Relaxed structures from a DFT study of the gas-phase addition OsO4 + NH3 → OsO3(NH2)(OH)

They can include metastable forms and fragments. Learned potentials proposed many of the starting structures.

A free molecule (3 H, 1 N, 4 O and 1 Os atoms, singlet), relaxed in ωB97X-D3(BJ):
9
pbc="F F F"
Os -0.478 0.479 -0.255
N 0.789 -0.931 -0.558
H 1.181 -1.401 0.242
H 1.189 -1.088 -1.47
O -0.059 -0.285 1.523
H -0.081 0.427 2.175
O -2.09 0.007 -0.22
O -0.258 1.996 0.463
O -0.192 0.796 -1.899
